Relaxed structures: Si0.59375Ge0.28125Sn0.125/Si on Si0.875Ge0.125(001)

Each layer is strained to the substrate's lattice, and an alloy is one quasirandom cell.

Bulk Si0.59375Ge0.28125Sn0.125, strained in its (001) plane (9 Ge, 19 Si and 4 Sn atoms), relaxed in r2SCAN+rVV10:
32
Lattice="7.7202 0 0 0 7.7202 0 0 0 11.4991" pbc="T T T"
Sn 3.866 3.911 0.728
Si 3.869 7.644 0.734
Ge 0.001 3.978 0.901
Si 0.005 7.612 0.877
Si 5.762 7.628 2.161
Si 1.971 7.676 2.171
Si 1.897 3.891 2.307
Si 5.83 3.932 2.293
Si 2.026 1.897 3.52
Ge 5.697 1.897 3.518
Si 5.788 5.81 3.648
Si 1.933 5.815 3.654
Si 3.831 1.906 4.999
Si 3.877 5.822 4.977
Si 7.7 5.808 5.017
Sn 0.029 1.926 5.064
Ge 3.847 3.899 6.378
Si 3.869 7.693 6.364
Si 0.002 4.009 6.515
Si 7.696 7.584 6.487
Si 1.939 4.027 7.815
Ge 1.946 7.564 7.758
Ge 5.763 7.704 7.845
Ge 5.771 3.877 7.904
Sn 1.982 1.935 9.202
Si 5.739 1.901 9.245
Si 1.952 5.8 9.331
Ge 5.767 5.819 9.375
Si 3.821 5.898 10.702
Ge 3.965 1.801 10.782
Ge 0.039 5.822 10.81
Sn 7.625 1.918 10.903

A superlattice of the two layers (11 Ge, 79 Si and 6 Sn atoms), relaxed in r2SCAN:
96
Lattice="7.7202 0 0 0 7.7202 0 0 0 33.4845" pbc="T T T"
Sn 3.849 3.896 0.74
Si 0.007 0.002 0.789
Ge 0.011 3.86 0.803
Si 3.856 7.69 0.755
Si 5.781 7.689 2.128
Si 5.856 3.893 2.246
Si 1.942 7.698 2.155
Si 1.865 3.885 2.288
Si 2.022 1.904 3.515
Ge 5.702 1.909 3.535
Si 1.903 5.821 3.619
Si 5.813 5.814 3.567
Si 3.885 5.823 4.908
Si 3.826 1.911 4.992
Si 7.688 5.812 4.995
Sn 0.037 1.93 5.069
Si 3.871 7.682 6.331
Ge 3.848 3.914 6.35
Si 0.001 4.019 6.503
Si 7.694 7.581 6.476
Ge 1.951 7.559 7.74
Si 1.942 4.035 7.796
Ge 5.759 7.701 7.828
Ge 5.77 3.878 7.888
Sn 1.983 1.938 9.187
Si 5.738 1.9 9.232
Si 1.953 5.8 9.319
Ge 5.767 5.818 9.362
Si 3.821 5.893 10.689
Ge 3.968 1.802 10.776
Ge 0.041 5.82 10.801
Sn 7.625 1.914 10.899
Sn 3.872 3.914 12.227
Si 3.871 7.635 12.219
Ge 7.719 3.98 12.4
Si 0.005 7.603 12.378
Si 5.754 7.608 13.658
Si 1.981 7.67 13.662
Si 1.898 3.889 13.802
Si 5.832 3.949 13.807
Si 2.033 1.891 15.007
Ge 5.69 1.888 14.986
Si 1.947 5.813 15.151
Si 5.781 5.818 15.196
Sn 0.019 1.891 16.523
Si 3.841 1.916 16.482
Si 0.013 5.821 16.531
Si 3.852 5.797 16.537
Si 3.853 0.005 17.887
Si 3.854 3.849 17.866
Si 0.005 3.972 17.96
Si 0.005 7.599 18.026
Si 1.95 3.876 19.275
Si 5.769 3.876 19.264
Si 1.959 7.7 19.304
Si 5.759 7.7 19.292
Si 1.93 1.934 20.624
Si 5.79 1.933 20.616
Si 1.965 5.782 20.663
Si 5.755 5.782 20.654
Si 3.862 1.932 21.981
Si 7.719 1.93 21.981
Si 3.862 5.784 22.038
Si 7.718 5.787 21.978
Si 7.719 3.859 23.341
Si 7.719 7.718 23.34
Si 3.861 0.01 23.358
Si 3.861 3.846 23.357
Si 1.927 0.003 24.707
Si 5.793 0.003 24.708
Si 1.93 3.856 24.7
Si 5.79 3.855 24.701
Si 1.931 1.935 26.061
Si 5.79 1.935 26.061
Si 1.934 5.784 26.056
Si 5.787 5.784 26.056
Si 3.861 1.934 27.422
Si 7.719 1.945 27.404
Si -0.001 5.777 27.405
Si 3.861 5.787 27.423
Si 7.719 0.005 28.72
Si 3.862 0.001 28.776
Si -0.001 3.857 28.785
Si 3.861 3.859 28.792
Si 1.898 0.005 30.09
Si 5.823 0.004 30.097
Si 1.926 3.856 30.149
Si 5.795 3.857 30.154
Si 1.912 1.901 31.484
Si 5.81 1.903 31.492
Si 1.898 5.819 31.463
Si 5.823 5.818 31.474
Si 3.856 5.917 32.736
Si 3.856 1.81 32.798
Si 0.005 1.905 32.884
Si 0.006 5.817 32.884
